Relaxed structures from a DFT study of the reaction N-H* + BCl3 → N-BCl2* + HCl (first ligand exchange) on β-Si3N4(0001) with 6.0 NH2 and 6.0 NH per nm²

They can include metastable forms and reference structures, such as a clean host or a free molecule. Learned potentials proposed many of the starting structures, and made any amorphous part.

A slab (BCl3H45N69Si45), relaxed in r2SCAN+rVV10 with the first 60 atoms held:
163
Lattice="13.1581 0 0 -6.5791 11.3953 0 0 0 25" pbc="T T F"
H 10.907 0.976 6
H 6.859 1.361 6
H 1.971 1.461 6
H 4.328 4.775 6
H 0.28 5.159 6
H 8.55 5.26 6
H -2.251 8.573 6
H 6.859 8.958 6
H 1.971 9.058 6
H 4.546 1.866 6.36
H -0.657 2.727 6.36
H 9.269 3.005 6.359
H -2.033 5.664 6.36
H 5.922 6.525 6.36
H 2.689 6.803 6.359
H 4.546 9.463 6.36
H -0.657 10.323 6.36
H -3.89 10.602 6.359
N 8.772 0 7.197
Si 10.487 0.212 7.197
Si 7.731 1.379 7.197
Si 1.52 2.207 7.197
N -0.203 2.392 7.197
N 4.609 2.426 7.197
N 8.752 2.779 7.197
N 2.193 3.798 7.197
Si 3.908 4.011 7.197
Si 1.152 5.177 7.197
Si 8.099 6.006 7.197
N -1.97 6.225 7.197
N 6.376 6.191 7.197
N 2.173 6.577 7.197
N -4.386 7.597 7.197
Si -2.672 7.809 7.197
Si 7.731 8.975 7.197
Si 1.52 9.804 7.197
N -0.203 9.989 7.197
N 4.609 10.023 7.197
N -4.406 10.375 7.197
N 4.386 0 8.649
N 10.985 1.02 8.649
N 1.97 1.372 8.649
N 6.783 1.406 8.649
Si 5.059 1.591 8.649
Si -1.152 2.42 8.649
Si 9.251 3.586 8.649
N -2.193 3.799 8.649
N 4.406 4.818 8.649
N 0.203 5.205 8.649
N 8.549 5.171 8.649
Si -1.52 5.389 8.649
Si 5.427 6.218 8.649
Si 2.672 7.384 8.649
N 4.386 7.597 8.649
N -2.173 8.617 8.649
N 1.97 8.969 8.649
N 6.782 9.003 8.649
Si 5.059 9.188 8.649
Si -1.152 10.017 8.649
Si -3.908 11.183 8.649
N 8.77 -0.001 10.127
Si 10.491 0.207 10.102
Si 7.738 1.394 10.104
Si 1.506 2.207 10.103
N -0.219 2.391 10.093
N 4.619 2.41 10.097
N 8.759 2.794 10.094
N 2.193 3.798 10.127
Si 3.914 3.995 10.101
Si 1.156 5.183 10.1
Si 8.088 6.008 10.101
N -1.963 6.214 10.092
N 6.362 6.191 10.093
N 2.178 6.589 10.089
N -4.385 7.599 10.127
Si -2.665 7.799 10.103
Si 7.739 8.987 10.104
Si 1.507 9.807 10.093
N -0.218 9.983 10.101
N 4.611 10.009 10.102
N -4.397 10.39 10.097
N 10.971 1.02 11.549
Si 2.677 7.389 11.54
N 1.959 1.378 11.555
N 6.801 1.416 11.558
Si 5.083 1.586 11.562
Si -1.165 2.413 11.555
Si 9.246 3.605 11.557
N -2.193 3.804 11.646
N 4.405 4.803 11.551
N 0.212 5.222 11.551
N 8.531 5.178 11.554
Si -1.508 5.39 11.555
Si 5.419 6.199 11.552
N 4.39 7.593 11.65
N -2.172 8.599 11.56
N 1.967 8.974 11.552
N 6.797 9.008 11.562
Si 5.079 9.185 11.558
Si -1.162 9.997 11.566
Si -3.907 11.201 11.558
N -2.185 11.392 11.66
N -0.151 2.424 12.929
N 4.577 2.461 12.938
N 8.747 2.74 12.939
N 6.424 6.208 12.933
N -2.015 6.258 12.936
N 2.184 6.513 12.933
N 4.569 10.067 12.934
N -4.412 10.333 12.942
Si 10.491 0.252 13.031
Si 7.716 1.385 13.037
Si 1.543 2.21 13.021
Si 3.9 4.023 13.019
Si 1.132 5.149 13.016
Si 8.119 6.001 13.023
Si -2.685 7.826 13.03
Si 7.735 8.963 13.023
Si 1.541 9.862 12.968
N -0.147 9.984 12.957
N 8.78 0.016 13.175
N 2.195 3.802 13.168
N 8.765 7.593 13.17
H 4.195 1.832 13.642
H 9.488 2.71 13.638
H -0.493 3.09 13.623
H -2.405 5.623 13.632
H 2.978 6.373 13.565
H -3.657 10.288 13.627
H 6.027 6.802 13.654
H -0.503 10.628 13.664
H 4.894 9.636 13.792
H 1.755 7.878 14.112
H 3.106 8.738 14.217
N 10.925 1.148 14.424
N 6.736 1.299 14.433
N 2.11 1.396 14.43
N 4.319 4.946 14.414
N 0.138 5.094 14.421
N 8.674 5.187 14.434
N -2.287 8.732 14.435
N 2.096 8.826 14.37
H -0.514 5.856 14.545
N 6.756 8.959 14.463
H 1.823 0.444 14.593
H 11.896 1.387 14.557
H 8.368 4.243 14.616
H 5.293 5.095 14.63
H 6.085 2.034 14.652
H -1.328 8.925 14.683
H 6.486 9.853 14.852
H 3.779 4.77 15.249
H 7.122 8.385 15.21
H 7.116 0.848 15.253
H 10.502 0.805 15.277
H 2.09 1.942 15.28
H 0.663 4.958 15.276
H 8.727 5.735 15.279
H -2.815 8.488 15.261
B 1.94 9.031 15.919
Cl 0.34 9.85 16.336
Cl 3.376 10.049 16.518
Cl 2.019 7.336 16.69

A slab (BCl3H45N69Si45), relaxed in r2SCAN+rVV10 with the first 60 atoms held:
163
Lattice="13.1581 0 0 -6.5791 11.3953 0 0 0 25" pbc="T T F"
H 10.907 0.976 6
H 6.859 1.361 6
H 1.971 1.461 6
H 4.328 4.775 6
H 0.28 5.159 6
H 8.55 5.26 6
H -2.251 8.573 6
H 6.859 8.958 6
H 1.971 9.058 6
H 4.546 1.866 6.36
H -0.657 2.727 6.36
H 9.269 3.005 6.359
H -2.033 5.664 6.36
H 5.922 6.525 6.36
H 2.689 6.803 6.359
H 4.546 9.463 6.36
H -0.657 10.323 6.36
H -3.89 10.602 6.359
N 8.772 0 7.197
Si 10.487 0.212 7.197
Si 7.731 1.379 7.197
Si 1.52 2.207 7.197
N -0.203 2.392 7.197
N 4.609 2.426 7.197
N 8.752 2.779 7.197
N 2.193 3.798 7.197
Si 3.908 4.011 7.197
Si 1.152 5.177 7.197
Si 8.099 6.006 7.197
N -1.97 6.225 7.197
N 6.376 6.191 7.197
N 2.173 6.577 7.197
N -4.386 7.597 7.197
Si -2.672 7.809 7.197
Si 7.731 8.975 7.197
Si 1.52 9.804 7.197
N -0.203 9.989 7.197
N 4.609 10.023 7.197
N -4.406 10.375 7.197
N 4.386 0 8.649
N 10.985 1.02 8.649
N 1.97 1.372 8.649
N 6.783 1.406 8.649
Si 5.059 1.591 8.649
Si -1.152 2.42 8.649
Si 9.251 3.586 8.649
N -2.193 3.799 8.649
N 4.406 4.818 8.649
N 0.203 5.205 8.649
N 8.549 5.171 8.649
Si -1.52 5.389 8.649
Si 5.427 6.218 8.649
Si 2.672 7.384 8.649
N 4.386 7.597 8.649
N -2.173 8.617 8.649
N 1.97 8.969 8.649
N 6.782 9.003 8.649
Si 5.059 9.188 8.649
Si -1.152 10.017 8.649
Si -3.908 11.183 8.649
N 8.771 -0.001 10.122
Si 10.49 0.208 10.101
Si 7.739 1.393 10.102
Si 1.506 2.207 10.102
N -0.219 2.395 10.094
N 4.617 2.409 10.097
N 8.761 2.794 10.096
N 2.192 3.798 10.126
Si 3.913 3.994 10.1
Si 1.156 5.184 10.102
Si 8.089 6.008 10.101
N -1.961 6.214 10.095
N 6.363 6.189 10.092
N 2.178 6.588 10.09
N -4.386 7.598 10.124
Si -2.666 7.798 10.102
Si 7.739 8.987 10.104
Si 1.507 9.807 10.093
N -0.218 9.983 10.103
N 4.609 10.01 10.1
N -4.398 10.39 10.097
N 10.973 1.024 11.547
Si 5.418 6.197 11.548
Si 2.679 7.39 11.539
N 1.959 1.38 11.555
N 6.8 1.416 11.555
Si 5.082 1.584 11.56
Si -1.165 2.417 11.556
Si 9.247 3.606 11.56
N 4.406 4.798 11.552
N 0.217 5.228 11.557
N 8.529 5.178 11.555
Si -1.505 5.396 11.562
N 4.391 7.589 11.637
N -2.175 8.6 11.557
N 1.965 8.972 11.552
N 6.796 9.007 11.562
Si 5.077 9.181 11.553
Si -1.163 9.995 11.569
Si -3.909 11.202 11.558
N -2.192 3.808 11.652
N -2.186 11.39 11.66
N -0.153 2.423 12.933
N 4.581 2.455 12.94
N 8.742 2.742 12.943
N 6.421 6.206 12.932
N -2.006 6.269 12.942
N 2.2 6.52 12.944
N 4.572 10.056 12.936
N -4.416 10.338 12.942
Si 10.495 0.242 13.022
Si 7.719 1.378 13.028
Si 1.542 2.212 13.021
Si 3.904 4.015 13.02
Si 1.14 5.158 13.023
Si 8.117 6.001 13.023
Si -2.691 7.831 13.027
Si 7.737 8.964 13.021
Si 1.536 9.86 12.967
N -0.152 9.979 12.966
N 8.785 0.014 13.136
N 2.197 3.804 13.167
N 8.761 7.591 13.159
H 4.192 1.826 13.641
H 9.481 2.714 13.644
H -0.498 3.085 13.628
H -2.375 5.635 13.649
H 3.01 6.361 13.552
H -3.652 10.277 13.619
H 5.994 6.752 13.672
H -0.503 10.637 13.662
H 5.053 9.694 13.758
H 1.95 7.895 14.091
H 3.184 8.946 14.196
N 10.93 1.103 14.437
N 6.745 1.252 14.432
N 2.115 1.4 14.428
N 4.327 4.931 14.417
N 0.154 5.105 14.434
N 8.665 5.194 14.439
N -2.319 8.764 14.422
N 2.171 8.878 14.363
N 6.766 9.01 14.466
H 1.854 0.439 14.583
H 11.896 1.352 14.581
H 8.359 4.252 14.63
H 5.299 5.064 14.647
H -0.454 5.896 14.594
H 6.089 1.982 14.657
H -1.355 8.897 14.691
H 6.651 9.911 14.913
H 3.772 4.778 15.247
H 6.978 8.325 15.176
H -2.862 8.513 15.237
H 10.483 0.772 15.283
H 7.201 0.871 15.252
H 2.1 1.938 15.283
H 0.675 4.909 15.279
H 8.738 5.747 15.28
B 1.986 8.979 15.915
Cl 0.311 8.35 16.371
Cl 2.213 10.715 16.53
Cl 3.307 7.877 16.64

A slab (BCl3H45N69Si45), relaxed in r2SCAN+rVV10 with the first 60 atoms held:
163
Lattice="13.1581 0 0 -6.5791 11.3953 0 0 0 25" pbc="T T F"
H 10.907 0.976 6
H 6.859 1.361 6
H 1.971 1.461 6
H 4.328 4.775 6
H 0.28 5.159 6
H 8.55 5.26 6
H -2.251 8.573 6
H 6.859 8.958 6
H 1.971 9.058 6
H 4.546 1.866 6.36
H -0.657 2.727 6.36
H 9.269 3.005 6.359
H -2.033 5.664 6.36
H 5.922 6.525 6.36
H 2.689 6.803 6.359
H 4.546 9.463 6.36
H -0.657 10.323 6.36
H -3.89 10.602 6.359
N 8.772 0 7.197
Si 10.487 0.212 7.197
Si 7.731 1.379 7.197
Si 1.52 2.207 7.197
N -0.203 2.392 7.197
N 4.609 2.426 7.197
N 8.752 2.779 7.197
N 2.193 3.798 7.197
Si 3.908 4.011 7.197
Si 1.152 5.177 7.197
Si 8.099 6.006 7.197
N -1.97 6.225 7.197
N 6.376 6.191 7.197
N 2.173 6.577 7.197
N -4.386 7.597 7.197
Si -2.672 7.809 7.197
Si 7.731 8.975 7.197
Si 1.52 9.804 7.197
N -0.203 9.989 7.197
N 4.609 10.023 7.197
N -4.406 10.375 7.197
N 4.386 0 8.649
N 10.985 1.02 8.649
N 1.97 1.372 8.649
N 6.783 1.406 8.649
Si 5.059 1.591 8.649
Si -1.152 2.42 8.649
Si 9.251 3.586 8.649
N -2.193 3.799 8.649
N 4.406 4.818 8.649
N 0.203 5.205 8.649
N 8.549 5.171 8.649
Si -1.52 5.389 8.649
Si 5.427 6.218 8.649
Si 2.672 7.384 8.649
N 4.386 7.597 8.649
N -2.173 8.617 8.649
N 1.97 8.969 8.649
N 6.782 9.003 8.649
Si 5.059 9.188 8.649
Si -1.152 10.017 8.649
Si -3.908 11.183 8.649
Si 10.494 0.202 10.106
Si 7.739 1.391 10.103
Si 1.502 2.211 10.101
N -0.223 2.393 10.098
N 4.62 2.418 10.091
N 8.765 2.789 10.095
N 2.191 3.801 10.127
Si 3.913 4 10.101
Si 1.156 5.189 10.104
Si 8.088 6.005 10.103
N -1.958 6.212 10.096
N 6.363 6.188 10.092
N 2.182 6.591 10.095
N -4.384 7.596 10.128
Si -2.664 7.796 10.102
Si 7.74 8.986 10.102
Si 1.504 9.803 10.099
N -0.219 9.989 10.092
N 4.613 10.007 10.098
N -4.402 10.391 10.091
N 2.192 11.39 10.136
Si 2.686 7.389 11.548
Si -1.188 10.022 11.536
Si -3.922 11.211 11.549
N 4.375 0.015 11.626
N 10.983 0.999 11.565
N 1.947 1.387 11.555
N 6.8 1.421 11.557
Si 5.079 1.595 11.553
Si -1.165 2.405 11.565
Si 9.249 3.6 11.559
N 4.41 4.8 11.555
N 0.222 5.238 11.564
N 8.53 5.171 11.556
Si -1.503 5.39 11.563
Si 5.423 6.199 11.554
N 4.395 7.593 11.635
N -2.164 8.603 11.555
N 1.931 8.955 11.572
N 6.8 9.013 11.557
Si 5.084 9.18 11.555
N -2.19 3.801 11.652
N -0.158 2.422 12.943
N 4.573 2.452 12.937
N 8.76 2.718 12.939
N 6.423 6.218 12.937
N -2.016 6.262 12.941
N 4.549 10.038 12.928
N -0.192 10.082 12.922
N -4.407 10.333 12.923
Si 10.484 0.219 13.038
Si 7.72 1.371 13.032
Si 1.537 2.213 13.026
Si 3.907 4.017 13.024
Si 1.149 5.159 13.029
Si 8.118 6.006 13.022
N 2.223 6.522 12.961
Si -2.685 7.834 13.022
Si 7.736 8.966 13.021
Si 1.491 9.852 12.976
N 2.2 3.803 13.172
N -4.385 7.594 13.168
N 2.191 11.382 13.183
H 4.172 1.82 13.629
H 9.503 2.686 13.636
H -0.507 3.076 13.644
H -2.436 5.63 13.624
H 3.042 6.351 13.558
H 6.072 6.885 13.623
H -3.67 10.308 13.626
H -0.492 10.831 13.552
H 4.422 9.44 13.741
H 1.825 7.798 14.036
N 6.724 1.268 14.426
N 2.107 1.387 14.428
N 4.326 4.934 14.414
N 0.153 5.122 14.43
N 8.685 5.18 14.425
N 1.568 8.74 14.447
N -2.279 8.756 14.419
N 6.78 8.914 14.444
N 10.899 1.094 14.454
H -0.538 5.854 14.52
H -1.377 9.188 14.522
H 1.781 0.446 14.588
H 11.871 1.307 14.619
H 6.075 2.011 14.63
H 8.371 4.235 14.587
H 5.286 5.181 14.591
H 0.568 8.616 14.619
H 6.177 9.681 14.695
H 10.441 0.755 15.292
H 7.173 0.901 15.256
H 2.08 1.933 15.279
H 3.811 4.762 15.265
H 0.664 5.026 15.299
H 8.676 5.721 15.278
H -2.664 8.459 15.303
H 7.228 8.53 15.263
Cl 3.979 8.408 15.797
B 2.189 8.858 15.877
Cl 1.965 10.569 16.563
Cl 1.27 7.631 16.937

A slab (BCl3H45N69Si45), relaxed in r2SCAN+rVV10 with the first 60 atoms held:
163
Lattice="13.1581 0 0 -6.5791 11.3953 0 0 0 25" pbc="T T F"
H 10.907 0.976 6
H 6.859 1.361 6
H 1.971 1.461 6
H 4.328 4.775 6
H 0.28 5.159 6
H 8.55 5.26 6
H -2.251 8.573 6
H 6.859 8.958 6
H 1.971 9.058 6
H 4.546 1.866 6.36
H -0.657 2.727 6.36
H 9.268 3.005 6.359
H -2.033 5.664 6.36
H 5.922 6.525 6.36
H 2.69 6.803 6.359
H 4.546 9.463 6.36
H -0.657 10.323 6.36
H -3.89 10.602 6.359
N 8.772 0 7.197
Si 10.487 0.212 7.197
Si 7.731 1.378 7.197
Si 1.52 2.207 7.197
N -0.203 2.392 7.197
N 4.609 2.426 7.197
N 8.752 2.779 7.197
N 2.193 3.798 7.197
Si 3.908 4.011 7.197
Si 1.152 5.177 7.197
Si 8.099 6.006 7.197
N -1.97 6.225 7.197
N 6.376 6.19 7.197
N 2.173 6.577 7.197
N -4.386 7.597 7.197
Si -2.672 7.809 7.197
Si 7.731 8.975 7.197
Si 1.52 9.804 7.197
N -0.203 9.989 7.197
N 4.609 10.023 7.197
N -4.406 10.375 7.197
N 4.386 0 8.649
N 10.985 1.02 8.649
N 1.97 1.372 8.649
N 6.782 1.406 8.649
Si 5.059 1.591 8.649
Si -1.152 2.42 8.649
Si 9.251 3.586 8.649
N -2.193 3.798 8.649
N 4.406 4.818 8.649
N 0.203 5.205 8.649
N 8.549 5.171 8.649
Si -1.52 5.39 8.649
Si 5.427 6.218 8.649
Si 2.672 7.384 8.649
N 4.386 7.597 8.649
N -2.173 8.617 8.649
N 1.97 8.969 8.649
N 6.782 9.003 8.649
Si 5.059 9.188 8.649
Si -1.152 10.017 8.649
Si -3.908 11.183 8.649
N 8.77 -0.001 10.127
Si 10.49 0.207 10.102
Si 7.738 1.393 10.104
Si 1.506 2.207 10.103
N -0.219 2.391 10.094
N 4.619 2.41 10.098
N 8.759 2.794 10.094
N 2.192 3.798 10.126
Si 3.914 3.995 10.101
Si 1.156 5.183 10.1
Si 8.088 6.008 10.102
N -1.963 6.214 10.093
N 6.362 6.191 10.093
N 2.178 6.588 10.09
N -4.386 7.599 10.127
Si -2.665 7.799 10.104
Si 7.739 8.987 10.104
Si 1.507 9.807 10.093
N -0.218 9.982 10.101
N 4.611 10.01 10.102
N -4.397 10.39 10.097
N 10.971 1.019 11.55
Si 2.677 7.389 11.54
N 1.96 1.378 11.555
N 6.801 1.416 11.559
Si 5.083 1.586 11.563
Si -1.165 2.414 11.555
Si 9.246 3.605 11.557
N -2.194 3.804 11.646
N 4.405 4.802 11.552
N 0.212 5.222 11.551
N 8.53 5.178 11.554
Si -1.508 5.39 11.556
Si 5.419 6.199 11.552
N 4.39 7.593 11.65
N -2.171 8.599 11.561
N 1.967 8.974 11.553
N 6.797 9.008 11.562
Si 5.079 9.185 11.558
Si -1.162 9.997 11.566
Si -3.907 11.201 11.559
N -2.185 11.391 11.66
N -0.151 2.424 12.929
N 4.577 2.461 12.938
N 8.746 2.74 12.939
N 6.424 6.208 12.934
N -2.016 6.258 12.936
N 2.183 6.513 12.933
N 4.569 10.067 12.934
N -4.412 10.333 12.942
Si 10.491 0.252 13.031
Si 7.716 1.385 13.037
Si 1.543 2.21 13.021
Si 3.9 4.023 13.02
Si 1.132 5.149 13.017
Si 8.119 6.001 13.024
Si -2.685 7.827 13.031
Si 7.734 8.963 13.023
Si 1.541 9.862 12.969
N -0.147 9.984 12.958
N 8.78 0.016 13.176
N 2.195 3.802 13.168
N 8.765 7.593 13.171
H 4.195 1.832 13.643
H 9.487 2.711 13.638
H -0.493 3.09 13.623
H -2.407 5.623 13.631
H 2.977 6.374 13.566
H -3.657 10.287 13.627
H 6.027 6.803 13.654
H -0.503 10.628 13.664
H 4.891 9.635 13.792
H 1.744 7.879 14.118
H 3.101 8.728 14.218
N 10.926 1.148 14.424
N 6.737 1.3 14.434
N 2.11 1.396 14.43
N 4.319 4.947 14.415
N 0.138 5.095 14.422
N 8.673 5.187 14.435
N -2.286 8.732 14.436
N 2.093 8.825 14.372
H -0.517 5.855 14.544
N 6.756 8.959 14.463
H 1.824 0.443 14.591
H 11.897 1.39 14.555
H 8.365 4.244 14.618
H 5.293 5.096 14.63
H 6.085 2.035 14.653
H -1.327 8.924 14.685
H 6.485 9.854 14.85
H 7.121 8.386 15.211
H 7.115 0.847 15.253
H 10.505 0.806 15.278
H 2.087 1.94 15.281
H 3.78 4.769 15.25
H 0.663 4.964 15.277
H 8.726 5.736 15.28
H -2.815 8.488 15.262
B 1.94 9.032 15.921
Cl 0.341 9.854 16.338
Cl 3.376 10.051 16.516
Cl 2.019 7.339 16.695

A slab (BCl2H44N69Si45), relaxed in r2SCAN+rVV10 with the first 60 atoms held:
161
Lattice="13.1581 0 0 -6.5791 11.3953 0 0 0 25" pbc="T T F"
H 10.907 0.976 6
H 6.859 1.361 6
H 1.971 1.461 6
H 4.328 4.775 6
H 0.28 5.159 6
H 8.55 5.26 6
H -2.251 8.573 6
H 6.859 8.958 6
H 1.971 9.058 6
H 4.546 1.866 6.36
H -0.657 2.727 6.36
H 9.269 3.005 6.359
H -2.033 5.664 6.36
H 5.922 6.525 6.36
H 2.689 6.803 6.359
H 4.546 9.463 6.36
H -0.657 10.323 6.36
H -3.89 10.602 6.359
N 8.772 0 7.197
Si 10.487 0.212 7.197
Si 7.731 1.379 7.197
Si 1.52 2.207 7.197
N -0.203 2.392 7.197
N 4.609 2.426 7.197
N 8.752 2.779 7.197
N 2.193 3.798 7.197
Si 3.908 4.011 7.197
Si 1.152 5.177 7.197
Si 8.099 6.006 7.197
N -1.97 6.225 7.197
N 6.376 6.191 7.197
N 2.173 6.577 7.197
N -4.386 7.597 7.197
Si -2.672 7.809 7.197
Si 7.731 8.975 7.197
Si 1.52 9.804 7.197
N -0.203 9.989 7.197
N 4.609 10.023 7.197
N -4.406 10.375 7.197
N 4.386 0 8.649
N 10.985 1.02 8.649
N 1.97 1.372 8.649
N 6.783 1.406 8.649
Si 5.059 1.591 8.649
Si -1.152 2.42 8.649
Si 9.251 3.586 8.649
N -2.193 3.799 8.649
N 4.406 4.818 8.649
N 0.203 5.205 8.649
N 8.549 5.171 8.649
Si -1.52 5.389 8.649
Si 5.427 6.218 8.649
Si 2.672 7.384 8.649
N 4.386 7.597 8.649
N -2.173 8.617 8.649
N 1.97 8.969 8.649
N 6.782 9.003 8.649
Si 5.059 9.188 8.649
Si -1.152 10.017 8.649
Si -3.908 11.183 8.649
Si 10.492 0.201 10.103
Si 7.738 1.391 10.103
Si 1.505 2.208 10.102
N -0.22 2.392 10.095
N 4.617 2.413 10.094
N 8.761 2.791 10.095
N 2.192 3.799 10.13
Si 3.914 3.998 10.101
Si 1.158 5.188 10.102
Si 8.087 6.007 10.102
N -1.961 6.212 10.094
N 6.361 6.19 10.093
N 2.181 6.591 10.093
N -4.385 7.597 10.13
Si -2.665 7.797 10.102
Si 7.739 8.987 10.102
Si 1.504 9.803 10.102
N -0.22 9.987 10.095
N 4.615 10.009 10.096
N -4.4 10.39 10.094
N 2.192 11.392 10.132
Si 2.675 7.396 11.549
N 4.382 0.003 11.644
N 10.989 1.001 11.557
N 1.951 1.379 11.556
N 6.796 1.422 11.556
Si 5.077 1.588 11.556
Si -1.163 2.408 11.558
Si 9.246 3.603 11.557
N -2.193 3.799 11.648
N 4.411 4.8 11.555
N 0.216 5.226 11.558
N 8.532 5.176 11.556
Si -1.506 5.386 11.557
Si 5.42 6.203 11.555
N 4.39 7.596 11.648
N -2.169 8.6 11.557
N 1.944 8.967 11.566
N 6.796 9.016 11.556
Si 5.079 9.183 11.554
Si -1.171 10.009 11.553
Si -3.915 11.202 11.556
N -0.155 2.423 12.938
N 4.57 2.452 12.939
N 8.75 2.729 12.938
N 6.425 6.218 12.936
N -2.02 6.253 12.936
N 2.205 6.508 12.941
N -0.168 10.037 12.935
N 4.558 10.053 12.931
N -4.408 10.325 12.937
Si 10.477 0.234 13.026
Si 7.717 1.373 13.027
Si 1.538 2.209 13.023
Si 3.903 4.019 13.019
Si 1.144 5.154 13.02
Si 8.119 6.007 13.022
Si -2.682 7.827 13.023
Si 7.725 8.962 13.021
Si 1.52 9.839 13.004
N 8.771 0.006 13.176
N 2.197 3.798 13.178
N -4.388 7.598 13.184
H 4.168 1.82 13.63
H 9.499 2.692 13.63
H -0.501 3.087 13.63
H -2.429 5.62 13.624
H 3.007 6.37 13.563
H 6.076 6.884 13.623
H -3.655 10.287 13.624
H -0.51 10.716 13.615
H 4.283 9.422 13.676
H 1.864 7.87 14.108
N 10.912 1.125 14.432
N 6.728 1.285 14.432
N 2.102 1.383 14.429
N 4.33 4.94 14.414
N 0.147 5.108 14.427
N 8.679 5.179 14.429
N -2.241 8.729 14.427
N 1.921 8.86 14.4
N 6.725 8.903 14.433
H -0.519 5.861 14.536
H 1.79 0.434 14.578
H 11.887 1.338 14.58
H 6.074 2.029 14.619
H 8.366 4.232 14.581
H 5.304 5.146 14.58
H -1.262 8.934 14.567
H 6.135 9.701 14.619
H 10.459 0.814 15.28
H 7.198 0.965 15.268
H 2.061 1.924 15.281
H 3.843 4.708 15.267
H 0.662 4.964 15.286
H 8.651 5.72 15.282
H -2.676 8.418 15.284
H 7.216 8.621 15.271
B 2.121 9.022 15.752
Cl 2.191 10.6 16.58
Cl 2.329 7.598 16.808

A slab (BCl3H45N69Si45), relaxed in r2SCAN+rVV10 with the first 60 atoms held:
163
Lattice="13.1581 0 0 -6.5791 11.3953 0 0 0 25" pbc="T T F"
H 10.907 0.976 6
H 6.859 1.361 6
H 1.971 1.461 6
H 4.328 4.775 6
H 0.28 5.159 6
H 8.55 5.26 6
H -2.251 8.573 6
H 6.859 8.958 6
H 1.971 9.058 6
H 4.546 1.866 6.36
H -0.657 2.727 6.36
H 9.269 3.005 6.359
H -2.033 5.664 6.36
H 5.922 6.525 6.36
H 2.689 6.803 6.359
H 4.546 9.463 6.36
H -0.657 10.323 6.36
H -3.89 10.602 6.359
N 8.772 0 7.197
Si 10.487 0.212 7.197
Si 7.731 1.379 7.197
Si 1.52 2.207 7.197
N -0.203 2.392 7.197
N 4.609 2.426 7.197
N 8.752 2.779 7.197
N 2.193 3.798 7.197
Si 3.908 4.011 7.197
Si 1.152 5.177 7.197
Si 8.099 6.006 7.197
N -1.97 6.225 7.197
N 6.376 6.191 7.197
N 2.173 6.577 7.197
N -4.386 7.597 7.197
Si -2.672 7.809 7.197
Si 7.731 8.975 7.197
Si 1.52 9.804 7.197
N -0.203 9.989 7.197
N 4.609 10.023 7.197
N -4.406 10.375 7.197
N 4.386 0 8.649
N 10.985 1.02 8.649
N 1.97 1.372 8.649
N 6.783 1.406 8.649
Si 5.059 1.591 8.649
Si -1.152 2.42 8.649
Si 9.251 3.586 8.649
N -2.193 3.799 8.649
N 4.406 4.818 8.649
N 0.203 5.205 8.649
N 8.549 5.171 8.649
Si -1.52 5.389 8.649
Si 5.427 6.218 8.649
Si 2.672 7.384 8.649
N 4.386 7.597 8.649
N -2.173 8.617 8.649
N 1.97 8.969 8.649
N 6.782 9.003 8.649
Si 5.059 9.188 8.649
Si -1.152 10.017 8.649
Si -3.908 11.183 8.649
N 8.77 -0.001 10.127
Si 10.491 0.207 10.102
Si 7.738 1.394 10.104
Si 1.506 2.206 10.103
N -0.219 2.391 10.093
N 4.619 2.41 10.097
N 8.759 2.794 10.094
N 2.193 3.797 10.126
Si 3.914 3.995 10.101
Si 1.156 5.183 10.1
Si 8.088 6.008 10.101
N -1.963 6.214 10.092
N 6.362 6.191 10.093
N 2.178 6.589 10.09
N -4.386 7.599 10.127
Si -2.665 7.799 10.103
Si 7.739 8.987 10.104
Si 1.507 9.807 10.093
N -0.218 9.983 10.101
N 4.611 10.009 10.102
N -4.397 10.39 10.097
N 10.971 1.02 11.549
Si 2.677 7.389 11.54
N 1.959 1.378 11.555
N 6.801 1.416 11.558
Si 5.083 1.586 11.562
Si -1.165 2.414 11.555
Si 9.246 3.605 11.557
N -2.193 3.804 11.646
N 4.405 4.803 11.551
N 0.212 5.222 11.551
N 8.531 5.178 11.554
Si -1.508 5.39 11.556
Si 5.419 6.199 11.552
N 4.39 7.593 11.649
N -2.171 8.599 11.56
N 1.967 8.974 11.552
N 6.797 9.008 11.562
Si 5.079 9.185 11.558
Si -1.162 9.997 11.566
Si -3.907 11.201 11.559
N -2.185 11.392 11.66
N -0.151 2.424 12.929
N 4.577 2.461 12.938
N 8.747 2.74 12.939
N 6.424 6.208 12.933
N -2.015 6.258 12.936
N 2.184 6.514 12.934
N 4.569 10.067 12.934
N -4.412 10.333 12.942
Si 10.491 0.252 13.031
Si 7.716 1.385 13.037
Si 1.543 2.21 13.021
Si 3.9 4.023 13.019
Si 1.132 5.149 13.016
Si 8.119 6.001 13.023
Si -2.685 7.827 13.03
Si 7.735 8.963 13.023
Si 1.541 9.862 12.969
N -0.147 9.984 12.957
N 8.78 0.016 13.174
N 2.195 3.802 13.168
N 8.765 7.593 13.17
H 4.195 1.832 13.642
H 9.489 2.71 13.638
H -0.493 3.09 13.622
H -2.405 5.623 13.632
H 2.978 6.373 13.565
H -3.657 10.288 13.627
H 6.027 6.801 13.655
H -0.502 10.628 13.664
H 4.895 9.637 13.792
H 1.755 7.878 14.113
H 3.106 8.738 14.217
N 10.926 1.148 14.424
N 6.737 1.299 14.433
N 2.111 1.396 14.43
N 4.319 4.946 14.414
N 0.138 5.094 14.421
N 8.674 5.187 14.434
N -2.287 8.732 14.435
N 2.096 8.826 14.37
H -0.514 5.856 14.545
N 6.757 8.959 14.463
H 1.823 0.444 14.593
H 11.896 1.388 14.557
H 8.368 4.243 14.615
H 5.293 5.095 14.63
H 6.085 2.034 14.652
H -1.328 8.925 14.683
H 6.488 9.854 14.852
H 3.779 4.77 15.249
H 7.12 8.384 15.21
H 7.116 0.847 15.253
H 10.502 0.805 15.277
H 2.09 1.942 15.28
H 0.663 4.957 15.276
H 8.727 5.735 15.279
H -2.815 8.488 15.261
B 1.94 9.031 15.919
Cl 0.339 9.849 16.336
Cl 3.375 10.05 16.518
Cl 2.02 7.336 16.69
